Relaxed crystal structures

UCo2P2 (P4/nmm), relaxed in r2SCAN:
{"group": "P4/nmm", "origin": 2, "cell": {"a": 3.979, "c": 8.792}, "sites": [["U", "2c", 0.25, 0.25, 0.249], ["Co", "2a", 0.75, 0.25, 0], ["Co", "2c", 0.25, 0.25, 0.6098], ["P", "2b", 0.75, 0.25, 0.5], ["P", "2c", 0.25, 0.25, 0.8643]]}

NbCoP (Pnma), relaxed in r2SCAN:
{"group": "Pnma", "cell": {"a": 6.11, "b": 3.578, "c": 6.951}, "sites": [["Nb", "4c", 0.0218, 0.25, 0.1724], ["Co", "4c", 0.1436, 0.25, 0.5644], ["P", "4c", 0.7803, 0.25, 0.619]]}

ReCoP (Pnma), relaxed in r2SCAN:
{"group": "Pnma", "cell": {"a": 5.63, "b": 3.766, "c": 6.632}, "sites": [["Re", "4c", 0.0268, 0.25, 0.1678], ["Co", "4c", 0.1377, 0.25, 0.5696], ["P", "4c", 0.7584, 0.25, 0.6205]]}

ReCoP (Pnma), relaxed in PBE:
{"group": "Pnma", "cell": {"a": 5.621, "b": 3.794, "c": 6.71}, "sites": [["Re", "4c", 0.0274, 0.25, 0.1684], ["Co", "4c", 0.1401, 0.25, 0.5724], ["P", "4c", 0.7595, 0.25, 0.6198]]}

Co2P (Pnma), relaxed in r2SCAN:
{"group": "Pnma", "cell": {"a": 5.737, "b": 3.455, "c": 6.435}, "sites": [["Co", "4c", 0.0373, 0.25, 0.1673], ["Co", "4c", 0.1397, 0.25, 0.5656], ["P", "4c", 0.7596, 0.25, 0.622]]}

Co4Be3P (Im-3m), relaxed in r2SCAN:
{"group": "Im-3m", "cell": {"a": 5.19}, "sites": [["P", "2a", 0, 0, 0], ["Be", "6b", 0, 0.5, 0.5], ["Co", "8c", 0.25, 0.25, 0.25]]}

Co5Be4P (R-3m), relaxed in r2SCAN:
{"group": "R-3m", "cell": {"a": 3.667, "c": 22.457}, "sites": [["P", "3a", 0, 0, 0], ["Co", "6c", 0, 0, 0.0983], ["Be", "6c", 0, 0, 0.1997], ["Co", "6c", 0, 0, 0.3015], ["Be", "6c", 0, 0, 0.4051], ["Co", "3b", 0, 0, 0.5]]}

CoNiP (P-62m), relaxed in r2SCAN:
{"group": "P-62m", "cell": {"a": 5.746, "c": 3.315}, "sites": [["Co", "3f", 0.2618, 0, 0], ["Ni", "3g", 0.6049, 0, 0.5], ["P", "2c", "1/3", "2/3", 0], ["P", "1b", 0, 0, 0.5]]}

Co4Si3P (R3), relaxed in r2SCAN:
{"group": "R3", "cell": {"a": 6.242, "c": 7.474}, "sites": [["Co", "3a", 0, 0, 0.144], ["Co", "9b", 0.3666, 0.437, 0.2951], ["P", "3a", 0, 0, 0.8471], ["Si", "9b", 0.2904, 0.8881, 0.0573]]}

Co3Be4P (R-3m), relaxed in r2SCAN:
{"group": "R-3m", "cell": {"a": 7.32, "c": 4.514}, "sites": [["P", "3a", 0, 0, 0], ["Be", "3b", 0, 0, 0.5], ["Co", "9d", 0.5, 0, 0.5], ["Be", "9e", 0.5, 0, 0]]}

VCoP (Pnma), relaxed in r2SCAN:
{"group": "Pnma", "cell": {"a": 5.818, "b": 3.545, "c": 6.621}, "sites": [["V", "4c", 0.0262, 0.25, 0.1728], ["Co", "4c", 0.1405, 0.25, 0.5619], ["P", "4c", 0.7661, 0.25, 0.6241]]}

Co5Be2P (I4/mmm), relaxed in r2SCAN:
{"group": "I4/mmm", "cell": {"a": 5.343, "c": 5.411}, "sites": [["P", "2a", 0, 0, 0], ["Co", "2b", 0, 0, 0.5], ["Be", "4c", 0, 0.5, 0], ["Co", "8f", 0.25, 0.25, 0.25]]}

Co4Be3P (P4/mmm), relaxed in r2SCAN:
{"group": "P4/mmm", "cell": {"a": 3.676, "c": 5.166}, "sites": [["P", "1a", 0, 0, 0], ["Be", "1c", 0.5, 0.5, 0], ["Be", "1b", 0, 0, 0.5], ["Be", "1d", 0.5, 0.5, 0.5], ["Co", "4i", 0, 0.5, 0.248]]}

Co4Be3P (I4/mmm), relaxed in r2SCAN:
{"group": "I4/mmm", "cell": {"a": 3.675, "c": 10.344}, "sites": [["P", "2a", 0, 0, 0], ["Be", "2b", 0, 0, 0.5], ["Be", "4e", 0, 0, 0.2555], ["Co", "8g", 0, 0.5, 0.1238]]}

Co4Be3P (P1), relaxed in r2SCAN:
{"group": "P1", "cell": {"a": 4.173, "b": 4.209, "c": 4.241, "alpha": 90.61, "beta": 90.25, "gamma": 90.66}, "sites": [["Co", "1a", 0, 0, 0], ["Co", "1a", 0.2144, 0.2985, 0.5141], ["Co", "1a", 0.5035, 0.7874, 0.2925], ["Co", "1a", 0.7194, 0.4941, 0.7656], ["Be", "1a", 0.2144, 0.4787, 0.0047], ["Be", "1a", 0.5048, 0.9902, 0.8171], ["Be", "1a", 0.683, 0.3013, 0.2547], ["P", "1a", 0.015, 0.8117, 0.4846]]}
